Relaxed surfaces of Pd20Te7 (R-3)

Miller indices refer to the conventional cell with roughly a = 11.9 Å, c = 11.3 Å. A slab's termination, or an adsorbate's site, needn't be the most stable one. Unless it was free, the lattice is the bulk crystal's, which may come from another functional.

A (01-12) slab with N added as an adsorbate (NPd40Te14), relaxed in RPBE with the first 35 atoms held:
55
Lattice="7.977 0 0 0 12.1166 0 0 0 23.8529" pbc="T T F"
Te 6.616 0.874 6.107
Pd 2.857 6.676 6.454
Te 5.028 8.465 6.478
Pd 1.077 1.918 6.607
Pd 4.048 1.677 6.679
Pd 0.178 7.469 6.719
Pd 5.751 5.933 6.968
Pd 0.106 10.879 7.031
Te 3.644 4.26 7.173
Pd 2.587 9.4 7.384
Pd 5.13 11.101 7.393
Pd 0.846 4.745 7.456
Pd 6.301 3.175 7.644
Te 2.41 12.042 7.978
Pd 6.648 8.851 8.631
Pd 7.744 0.939 8.83
Pd 4.049 7.416 8.875
Pd 2.324 2.789 9.02
Te 1.279 7.689 9.047
Pd 4.793 1.264 9.334
Pd 7.098 6.058 9.359
Te 7.808 3.474 9.84
Pd 4.586 4.623 9.761
Pd 0.898 10.267 9.801
Pd 3.796 10.196 9.881
Te 6.321 11.164 10.156
Pd 1.8 5.401 10.42
Pd 1.876 0.657 10.933
Te 5.331 7.011 11.197
Te 3.844 2.584 11.513
Pd 7.857 7.979 11.472
Pd 7.067 1.436 11.592
Pd 2.777 7.908 11.552
Pd 4.554 0 11.994
Pd 6.859 4.795 12.019
Te 2.369 10.475 12.246
Pd 1.347 3.18 12.299
Pd 7.443 10.7 12.446
Pd 4 5.125 12.468
Pd 4.962 9.266 12.959
Te 1.251 6.131 13.332
Pd 5.375 2.873 13.703
Pd 6.527 7.005 13.948
Pd 1.124 8.794 13.95
Pd 2.898 1.376 14.136
Te 7.943 1.814 14.169
Pd 3.53 7.2 14.35
Pd 5.706 0.013 14.535
Pd 2.602 4.203 14.675
Pd 7.611 4.387 14.677
Pd 3.289 10.665 14.794
Pd 0.619 11.488 14.875
Te 6.711 9.55 14.977
N 3.956 0.28 15.317
Te 5.053 5.151 15.284

A (01-12) slab with O added as an adsorbate (OPd40Te14), relaxed in RPBE with the first 35 atoms held:
55
Lattice="7.977 0 0 0 12.1166 0 0 0 23.8529" pbc="T T F"
Te 6.616 0.874 6.107
Pd 2.857 6.676 6.454
Te 5.028 8.465 6.478
Pd 1.077 1.918 6.607
Pd 4.048 1.677 6.679
Pd 0.178 7.469 6.719
Pd 5.751 5.933 6.968
Pd 0.106 10.879 7.031
Te 3.644 4.26 7.173
Pd 2.587 9.4 7.384
Pd 5.13 11.101 7.393
Pd 0.846 4.745 7.456
Pd 6.301 3.175 7.644
Te 2.41 12.042 7.978
Pd 6.648 8.851 8.631
Pd 7.744 0.939 8.83
Pd 4.049 7.416 8.875
Pd 2.324 2.789 9.02
Te 1.279 7.689 9.047
Pd 4.793 1.264 9.334
Pd 7.098 6.058 9.359
Te 7.808 3.474 9.84
Pd 4.586 4.623 9.761
Pd 0.898 10.267 9.801
Pd 3.796 10.196 9.881
Te 6.321 11.164 10.156
Pd 1.8 5.401 10.42
Pd 1.876 0.657 10.933
Te 5.331 7.011 11.197
Te 3.844 2.584 11.513
Pd 7.857 7.979 11.472
Pd 7.067 1.436 11.592
Pd 2.777 7.908 11.552
Pd 4.554 0 11.994
Pd 6.859 4.795 12.019
Te 2.375 10.471 12.235
Pd 1.347 3.171 12.288
Pd 7.502 10.736 12.423
Pd 4.011 5.139 12.479
Pd 5.043 9.243 12.827
Te 1.24 6.147 13.354
Pd 5.365 2.879 13.702
Pd 2.854 1.416 14.036
Pd 6.557 7.031 13.971
Pd 1.123 8.803 13.954
Te 7.936 1.81 14.163
Pd 3.551 7.264 14.323
Pd 5.82 0.078 14.526
Pd 2.578 4.233 14.666
Pd 7.597 4.381 14.675
Pd 3.339 10.67 14.662
Pd 0.706 11.501 14.829
Te 6.696 9.631 14.918
Te 5.039 5.182 15.251
O 3.969 0.363 15.412

A (01-12) slab with O added as an adsorbate (OPd40Te14), relaxed in RPBE with the first 35 atoms held:
55
Lattice="7.977 0 0 0 12.1166 0 0 0 23.8529" pbc="T T F"
Te 6.616 0.874 6.107
Pd 2.857 6.676 6.454
Te 5.028 8.465 6.478
Pd 1.077 1.918 6.607
Pd 4.048 1.677 6.679
Pd 0.178 7.469 6.719
Pd 5.751 5.933 6.968
Pd 0.106 10.879 7.031
Te 3.644 4.26 7.173
Pd 2.587 9.4 7.384
Pd 5.13 11.101 7.393
Pd 0.846 4.745 7.456
Pd 6.301 3.175 7.644
Te 2.41 12.042 7.978
Pd 6.648 8.851 8.631
Pd 7.744 0.939 8.83
Pd 4.049 7.416 8.875
Pd 2.324 2.789 9.02
Te 1.279 7.689 9.047
Pd 4.793 1.264 9.334
Pd 7.098 6.058 9.359
Te 7.808 3.474 9.84
Pd 4.586 4.623 9.761
Pd 0.898 10.267 9.801
Pd 3.796 10.196 9.881
Te 6.321 11.164 10.156
Pd 1.8 5.401 10.42
Pd 1.876 0.657 10.933
Te 5.331 7.011 11.197
Te 3.844 2.584 11.513
Pd 7.857 7.979 11.472
Pd 7.067 1.436 11.592
Pd 2.777 7.908 11.552
Pd 4.554 0 11.994
Pd 6.859 4.795 12.019
Pd 1.322 3.224 12.224
Te 2.428 10.462 12.272
Pd 7.625 10.746 12.402
Pd 3.984 5.158 12.472
Pd 5.145 9.234 12.739
Te 1.229 6.177 13.345
Pd 5.353 2.923 13.701
Pd 2.801 1.396 13.905
Pd 6.554 7.078 14.015
Pd 1.1 8.815 13.956
Te 7.955 1.904 14.154
Pd 6.021 0.133 14.322
Pd 3.574 7.306 14.291
Pd 2.547 4.232 14.641
Pd 3.728 10.612 14.636
Pd 7.571 4.456 14.709
Te 6.669 9.748 14.911
Pd 0.886 11.556 14.937
Te 5.002 5.205 15.24
O 2.773 0.055 15.529

A (01-12) slab with CO added as an adsorbate (COPd40Te14), relaxed in RPBE with the first 35 atoms held:
56
Lattice="7.977 0 0 0 12.1166 0 0 0 23.8529" pbc="T T F"
Te 6.616 0.874 6.107
Pd 2.857 6.676 6.454
Te 5.028 8.465 6.478
Pd 1.077 1.918 6.607
Pd 4.048 1.677 6.679
Pd 0.178 7.469 6.719
Pd 5.751 5.933 6.968
Pd 0.106 10.879 7.031
Te 3.644 4.26 7.173
Pd 2.587 9.4 7.384
Pd 5.13 11.101 7.393
Pd 0.846 4.745 7.456
Pd 6.301 3.175 7.644
Te 2.41 12.042 7.978
Pd 6.648 8.851 8.631
Pd 7.744 0.939 8.83
Pd 4.049 7.416 8.875
Pd 2.324 2.789 9.02
Te 1.279 7.689 9.047
Pd 4.793 1.264 9.334
Pd 7.098 6.058 9.359
Te 7.808 3.474 9.84
Pd 4.586 4.623 9.761
Pd 0.898 10.267 9.801
Pd 3.796 10.196 9.881
Te 6.321 11.164 10.156
Pd 1.8 5.401 10.42
Pd 1.876 0.657 10.933
Te 5.331 7.011 11.197
Te 3.844 2.584 11.513
Pd 7.857 7.979 11.472
Pd 7.067 1.436 11.592
Pd 2.777 7.908 11.552
Pd 4.554 0 11.994
Pd 6.859 4.795 12.019
Pd 1.307 3.241 12.188
Te 2.398 10.463 12.263
Pd 7.599 10.686 12.401
Pd 4.003 5.128 12.467
Pd 5.038 9.279 12.778
Te 1.213 6.132 13.311
Pd 5.378 2.876 13.689
Pd 2.81 1.391 13.831
Pd 1.056 8.759 13.946
Pd 6.485 7.05 13.972
Te 0.105 1.895 14.187
Pd 6.132 0.128 14.282
Pd 3.517 7.224 14.293
Pd 2.545 4.187 14.632
Pd 7.571 4.423 14.702
Pd 3.668 10.846 14.689
Te 6.62 9.694 14.897
Pd 0.953 11.458 14.963
Te 4.996 5.153 15.245
C 2.539 11.463 16.226
O 2.662 11.664 17.376

A (01-12) slab with CO added as an adsorbate (COPd40Te14), relaxed in RPBE with the first 35 atoms held:
56
Lattice="7.977 0 0 0 12.1166 0 0 0 23.8529" pbc="T T F"
Te 6.616 0.874 6.107
Pd 2.857 6.676 6.454
Te 5.028 8.465 6.478
Pd 1.077 1.918 6.607
Pd 4.048 1.677 6.679
Pd 0.178 7.469 6.719
Pd 5.751 5.933 6.968
Pd 0.106 10.879 7.031
Te 3.644 4.26 7.173
Pd 2.587 9.4 7.384
Pd 5.13 11.101 7.393
Pd 0.846 4.745 7.456
Pd 6.301 3.175 7.644
Te 2.41 12.042 7.978
Pd 6.648 8.851 8.631
Pd 7.744 0.939 8.83
Pd 4.049 7.416 8.875
Pd 2.324 2.789 9.02
Te 1.279 7.689 9.047
Pd 4.793 1.264 9.334
Pd 7.098 6.058 9.359
Te 7.808 3.474 9.84
Pd 4.586 4.623 9.761
Pd 0.898 10.267 9.801
Pd 3.796 10.196 9.881
Te 6.321 11.164 10.156
Pd 1.8 5.401 10.42
Pd 1.876 0.657 10.933
Te 5.331 7.011 11.197
Te 3.844 2.584 11.513
Pd 7.857 7.979 11.472
Pd 7.067 1.436 11.592
Pd 2.777 7.908 11.552
Pd 4.554 0 11.994
Pd 6.859 4.795 12.019
Pd 1.339 3.163 12.316
Te 2.372 10.478 12.259
Pd 7.506 10.734 12.422
Pd 3.984 5.147 12.466
Pd 5.022 9.257 12.808
Te 1.26 6.133 13.33
Pd 5.361 2.921 13.698
Pd 6.544 7.041 13.968
Pd 1.109 8.793 13.952
Pd 2.883 1.289 14.064
Te 7.885 1.804 14.173
Pd 3.555 7.262 14.325
Pd 5.684 0.089 14.513
Pd 2.613 4.192 14.665
Pd 7.618 4.395 14.673
Pd 3.374 10.608 14.742
Te 6.663 9.65 14.895
Pd 0.676 11.505 14.855
Te 5.05 5.193 15.271
C 3.852 0.343 15.606
O 3.863 0.564 16.778

A (01-12) slab with CO added as an adsorbate (COPd40Te14), relaxed in RPBE with the first 35 atoms held:
56
Lattice="7.977 0 0 0 12.1166 0 0 0 23.8529" pbc="T T F"
Te 6.616 0.874 6.107
Pd 2.857 6.676 6.454
Te 5.028 8.465 6.478
Pd 1.077 1.918 6.607
Pd 4.048 1.677 6.679
Pd 0.178 7.469 6.719
Pd 5.751 5.933 6.968
Pd 0.106 10.879 7.031
Te 3.644 4.26 7.173
Pd 2.587 9.4 7.384
Pd 5.13 11.101 7.393
Pd 0.846 4.745 7.456
Pd 6.301 3.175 7.644
Te 2.41 12.042 7.978
Pd 6.648 8.851 8.631
Pd 7.744 0.939 8.83
Pd 4.049 7.416 8.875
Pd 2.324 2.789 9.02
Te 1.279 7.689 9.047
Pd 4.793 1.264 9.334
Pd 7.098 6.058 9.359
Te 7.808 3.474 9.84
Pd 4.586 4.623 9.761
Pd 0.898 10.267 9.801
Pd 3.796 10.196 9.881
Te 6.321 11.164 10.156
Pd 1.8 5.401 10.42
Pd 1.876 0.657 10.933
Te 5.331 7.011 11.197
Te 3.844 2.584 11.513
Pd 7.857 7.979 11.472
Pd 7.067 1.436 11.592
Pd 2.777 7.908 11.552
Pd 4.554 0 11.994
Pd 6.859 4.795 12.019
Pd 1.306 3.226 12.236
Te 2.446 10.494 12.344
Pd 7.585 10.703 12.389
Pd 4.013 5.123 12.468
Pd 5.057 9.267 12.838
Te 1.25 6.091 13.311
Pd 5.364 2.847 13.704
Pd 2.806 1.332 13.847
Pd 1.102 8.73 13.926
Pd 6.547 7.018 13.987
Te 0.008 1.774 14.152
Pd 3.562 7.216 14.304
Pd 5.933 0.039 14.357
Pd 2.612 4.139 14.634
Pd 7.612 4.347 14.672
Pd 3.457 10.646 14.829
Pd 0.794 11.465 14.846
Te 6.715 9.644 14.9
Te 5.045 5.141 15.259
C 3.49 10.914 16.717
O 3.455 11.099 17.857

A (01-12) slab with C added as an adsorbate (CPd40Te14), relaxed in RPBE with the first 27 atoms held:
55
Lattice="7.977 0 0 0 12.1166 0 0 0 23.8529" pbc="T T F"
Te 6.616 0.874 6.106
Pd 2.857 6.676 6.454
Te 5.028 8.465 6.479
Pd 1.077 1.918 6.607
Pd 4.048 1.677 6.679
Pd 0.178 7.469 6.719
Pd 5.75 5.933 6.968
Pd 0.106 10.879 7.031
Te 3.644 4.26 7.173
Pd 2.587 9.4 7.384
Pd 5.13 11.101 7.393
Pd 0.846 4.745 7.456
Pd 6.301 3.175 7.644
Te 2.41 12.042 7.978
Pd 6.648 8.851 8.631
Pd 7.744 0.939 8.83
Pd 4.049 7.416 8.875
Pd 2.324 2.789 9.02
Te 1.279 7.689 9.047
Pd 4.793 1.264 9.334
Pd 7.098 6.058 9.359
Te 7.808 3.474 9.84
Pd 4.586 4.623 9.761
Pd 0.898 10.267 9.801
Pd 3.796 10.196 9.881
Te 6.321 11.164 10.156
Pd 1.8 5.401 10.42
Pd 2.042 0.592 10.736
Te 5.353 7.032 11.147
Te 3.859 2.618 11.431
Pd 7.849 7.959 11.435
Pd 2.81 7.902 11.554
Pd 7.17 1.336 11.676
Pd 6.893 4.813 11.945
Pd 1.352 3.176 12.206
Te 2.274 10.43 12.221
Pd 4.561 12.098 12.216
Pd 7.483 10.64 12.428
Pd 4.097 5.112 12.482
Pd 5.109 9.136 12.853
Te 1.285 6.098 13.268
Pd 5.424 2.795 13.666
Pd 1.154 8.699 13.944
Pd 2.858 1.473 13.981
Pd 6.581 6.964 13.972
Te 0.093 1.82 14.227
C 4.119 0.064 14.264
Pd 3.586 7.184 14.332
Pd 6.032 12.108 14.548
Pd 2.605 4.218 14.642
Pd 7.631 4.369 14.622
Pd 0.931 11.444 14.729
Pd 3.588 10.415 14.774
Te 6.805 9.513 14.993
Te 5.079 5.103 15.254

A (01-12) slab with C added as an adsorbate (CPd40Te14), relaxed in RPBE with the first 27 atoms held:
55
Lattice="7.977 0 0 0 12.1166 0 0 0 23.8529" pbc="T T F"
Te 6.616 0.874 6.106
Pd 2.857 6.676 6.454
Te 5.028 8.465 6.479
Pd 1.077 1.918 6.607
Pd 4.048 1.677 6.679
Pd 0.178 7.469 6.719
Pd 5.75 5.933 6.968
Pd 0.106 10.879 7.031
Te 3.644 4.26 7.173
Pd 2.587 9.4 7.384
Pd 5.13 11.101 7.393
Pd 0.846 4.745 7.456
Pd 6.301 3.175 7.644
Te 2.41 12.042 7.978
Pd 6.648 8.851 8.631
Pd 7.744 0.939 8.83
Pd 4.049 7.416 8.875
Pd 2.324 2.789 9.02
Te 1.279 7.689 9.047
Pd 4.793 1.264 9.334
Pd 7.098 6.058 9.359
Te 7.808 3.474 9.84
Pd 4.586 4.623 9.761
Pd 0.898 10.267 9.801
Pd 3.796 10.196 9.881
Te 6.321 11.164 10.156
Pd 1.8 5.401 10.42
Pd 1.904 0.637 10.839
Te 5.336 7.016 11.144
Pd 7.776 8.083 11.419
Te 3.821 2.577 11.481
Pd 2.762 7.899 11.519
Pd 7.077 1.455 11.623
Pd 6.822 4.808 11.929
Pd 4.59 0.014 11.992
Te 2.378 10.449 12.203
Pd 1.307 3.209 12.285
Pd 3.992 5.135 12.436
Pd 7.516 10.851 12.534
Pd 5.063 9.251 12.677
Te 1.216 6.174 13.296
Pd 5.371 2.894 13.682
Pd 6.509 7.066 13.947
Pd 1.047 8.812 13.922
Pd 2.826 1.496 14.039
Te 7.871 1.765 14.16
Pd 3.518 7.229 14.284
Pd 7.602 4.394 14.583
Pd 5.183 0.087 14.7
Pd 2.584 4.284 14.653
Te 6.578 9.725 14.858
Pd 3.544 10.006 14.9
Pd 1.216 11.558 14.922
C 3.224 11.93 14.969
Te 5.052 5.186 15.238

A (01-12) slab with O added as an adsorbate (OPd40Te14), relaxed in RPBE with the first 27 atoms held:
55
Lattice="7.977 0 0 0 12.1166 0 0 0 23.8529" pbc="T T F"
Te 6.616 0.874 6.106
Pd 2.857 6.676 6.454
Te 5.028 8.465 6.479
Pd 1.077 1.918 6.607
Pd 4.048 1.677 6.679
Pd 0.178 7.469 6.719
Pd 5.75 5.933 6.968
Pd 0.106 10.879 7.031
Te 3.644 4.26 7.173
Pd 2.587 9.4 7.384
Pd 5.13 11.101 7.393
Pd 0.846 4.745 7.456
Pd 6.301 3.175 7.644
Te 2.41 12.042 7.978
Pd 6.648 8.851 8.631
Pd 7.744 0.939 8.83
Pd 4.049 7.416 8.875
Pd 2.324 2.789 9.02
Te 1.279 7.689 9.047
Pd 4.793 1.264 9.334
Pd 7.098 6.058 9.359
Te 7.808 3.474 9.84
Pd 4.586 4.623 9.761
Pd 0.898 10.267 9.801
Pd 3.796 10.196 9.881
Te 6.321 11.164 10.156
Pd 1.8 5.401 10.42
Pd 2.018 0.589 10.701
Te 5.355 7.08 11.142
Pd 7.829 8.016 11.419
Te 3.902 2.583 11.49
Pd 2.789 7.931 11.538
Pd 7.147 1.4 11.647
Pd 6.969 4.84 11.952
Pd 4.627 12.092 12.042
Pd 1.415 3.087 12.212
Te 2.387 10.499 12.242
Pd 7.509 10.719 12.427
Pd 4.154 5.169 12.472
Pd 5.055 9.231 12.841
Te 1.269 6.155 13.302
Pd 5.428 2.866 13.663
Pd 6.591 7.031 13.947
Pd 1.136 8.792 13.921
Pd 2.912 1.412 14.026
Te 0.041 1.821 14.179
Pd 3.567 7.258 14.308
Pd 5.878 0.093 14.557
Pd 2.608 4.237 14.573
Pd 7.633 4.388 14.634
Pd 3.386 10.68 14.661
Pd 0.748 11.493 14.816
Te 6.727 9.629 14.921
Te 5.073 5.174 15.209
O 4.015 0.369 15.421

A (01-12) slab with O added as an adsorbate (OPd40Te14), relaxed in RPBE with the first 27 atoms held:
55
Lattice="7.977 0 0 0 12.1166 0 0 0 23.8529" pbc="T T F"
Te 6.616 0.874 6.106
Pd 2.857 6.676 6.454
Te 5.028 8.465 6.479
Pd 1.077 1.918 6.607
Pd 4.048 1.677 6.679
Pd 0.178 7.469 6.719
Pd 5.75 5.933 6.968
Pd 0.106 10.879 7.031
Te 3.644 4.26 7.173
Pd 2.587 9.4 7.384
Pd 5.13 11.101 7.393
Pd 0.846 4.745 7.456
Pd 6.301 3.175 7.644
Te 2.41 12.042 7.978
Pd 6.648 8.851 8.631
Pd 7.744 0.939 8.83
Pd 4.049 7.416 8.875
Pd 2.324 2.789 9.02
Te 1.279 7.689 9.047
Pd 4.793 1.264 9.334
Pd 7.098 6.058 9.359
Te 7.808 3.474 9.84
Pd 4.586 4.623 9.761
Pd 0.898 10.267 9.801
Pd 3.796 10.196 9.881
Te 6.321 11.164 10.156
Pd 1.8 5.401 10.42
Pd 2.006 0.573 10.723
Te 5.343 7.039 11.122
Pd 7.804 8.022 11.44
Te 3.928 2.541 11.548
Pd 2.77 7.929 11.514
Pd 7.092 1.451 11.657
Pd 6.999 4.924 11.991
Pd 4.632 12.046 12.044
Pd 1.391 3.138 12.13
Te 2.427 10.476 12.293
Pd 7.614 10.75 12.414
Pd 4.096 5.173 12.45
Pd 5.142 9.198 12.745
Te 1.249 6.186 13.301
Pd 5.455 2.969 13.682
Pd 2.896 1.398 13.89
Pd 1.091 8.8 13.922
Pd 6.579 7.098 14.043
Te 0.094 1.949 14.172
Pd 3.58 7.285 14.264
Pd 6.102 0.211 14.36
Pd 2.577 4.231 14.553
Pd 3.822 10.678 14.637
Pd 7.619 4.492 14.718
Te 6.669 9.782 14.895
Pd 0.966 11.555 14.891
Te 5.028 5.212 15.225
O 2.83 0.086 15.543

A (01-12) slab with CO added as an adsorbate (COPd40Te14), relaxed in RPBE with the first 27 atoms held:
56
Lattice="7.977 0 0 0 12.1166 0 0 0 23.8529" pbc="T T F"
Te 6.616 0.874 6.106
Pd 2.857 6.676 6.454
Te 5.028 8.465 6.479
Pd 1.077 1.918 6.607
Pd 4.048 1.677 6.679
Pd 0.178 7.469 6.719
Pd 5.75 5.933 6.968
Pd 0.106 10.879 7.031
Te 3.644 4.26 7.173
Pd 2.587 9.4 7.384
Pd 5.13 11.101 7.393
Pd 0.846 4.745 7.456
Pd 6.301 3.175 7.644
Te 2.41 12.042 7.978
Pd 6.648 8.851 8.631
Pd 7.744 0.939 8.83
Pd 4.049 7.416 8.875
Pd 2.324 2.789 9.02
Te 1.279 7.689 9.047
Pd 4.793 1.264 9.334
Pd 7.098 6.058 9.359
Te 7.808 3.474 9.84
Pd 4.586 4.623 9.761
Pd 0.898 10.267 9.801
Pd 3.796 10.196 9.881
Te 6.321 11.164 10.156
Pd 1.8 5.401 10.42
Pd 2.032 0.567 10.733
Te 5.321 7.061 11.147
Pd 7.793 8.003 11.412
Te 3.94 2.553 11.51
Pd 2.747 7.939 11.515
Pd 7.127 1.429 11.682
Pd 6.981 4.884 11.976
Pd 1.394 3.146 12.089
Pd 4.661 12.064 12.064
Te 2.417 10.488 12.303
Pd 7.592 10.686 12.415
Pd 4.135 5.128 12.464
Pd 5.03 9.249 12.786
Te 1.221 6.129 13.267
Pd 5.444 2.872 13.683
Pd 2.875 1.358 13.789
Pd 1.034 8.735 13.896
Pd 6.495 7.054 13.972
Te 0.209 1.922 14.202
Pd 3.51 7.205 14.255
Pd 6.212 0.167 14.354
Pd 2.555 4.175 14.537
Pd 7.59 4.436 14.688
Pd 3.746 10.854 14.731
Te 6.626 9.702 14.895
Pd 1.018 11.434 14.952
Te 5.007 5.149 15.218
C 2.578 11.434 16.25
O 2.663 11.626 17.405

A (01-12) slab with CO added as an adsorbate (COPd40Te14), relaxed in RPBE with the first 27 atoms held:
56
Lattice="7.977 0 0 0 12.1166 0 0 0 23.8529" pbc="T T F"
Te 6.616 0.874 6.106
Pd 2.857 6.676 6.454
Te 5.028 8.465 6.479
Pd 1.077 1.918 6.607
Pd 4.048 1.677 6.679
Pd 0.178 7.469 6.719
Pd 5.75 5.933 6.968
Pd 0.106 10.879 7.031
Te 3.644 4.26 7.173
Pd 2.587 9.4 7.384
Pd 5.13 11.101 7.393
Pd 0.846 4.745 7.456
Pd 6.301 3.175 7.644
Te 2.41 12.042 7.978
Pd 6.648 8.851 8.631
Pd 7.744 0.939 8.83
Pd 4.049 7.416 8.875
Pd 2.324 2.789 9.02
Te 1.279 7.689 9.047
Pd 4.793 1.264 9.334
Pd 7.098 6.058 9.359
Te 7.808 3.474 9.84
Pd 4.586 4.623 9.761
Pd 0.898 10.267 9.801
Pd 3.796 10.196 9.881
Te 6.321 11.164 10.156
Pd 1.8 5.401 10.42
Pd 1.99 0.596 10.73
Te 5.353 7.095 11.134
Pd 7.825 8.02 11.423
Te 3.912 2.597 11.482
Pd 2.777 7.939 11.531
Pd 7.104 1.423 11.651
Pd 7.001 4.891 11.969
Pd 4.611 12.104 12.011
Pd 1.408 3.075 12.22
Te 2.382 10.51 12.269
Pd 7.529 10.74 12.423
Pd 4.154 5.195 12.464
Pd 5.053 9.257 12.799
Te 1.278 6.157 13.281
Pd 5.429 2.927 13.653
Pd 1.121 8.797 13.923
Pd 2.935 1.301 14.046
Pd 6.585 7.065 13.972
Te 0.007 1.836 14.187
Pd 3.572 7.282 14.299
Pd 5.757 0.123 14.509
Pd 2.628 4.216 14.55
Pd 7.648 4.415 14.654
Pd 3.447 10.623 14.73
Pd 0.733 11.512 14.847
Te 6.691 9.669 14.897
Te 5.074 5.201 15.221
C 3.929 0.373 15.584
O 3.926 0.594 16.756
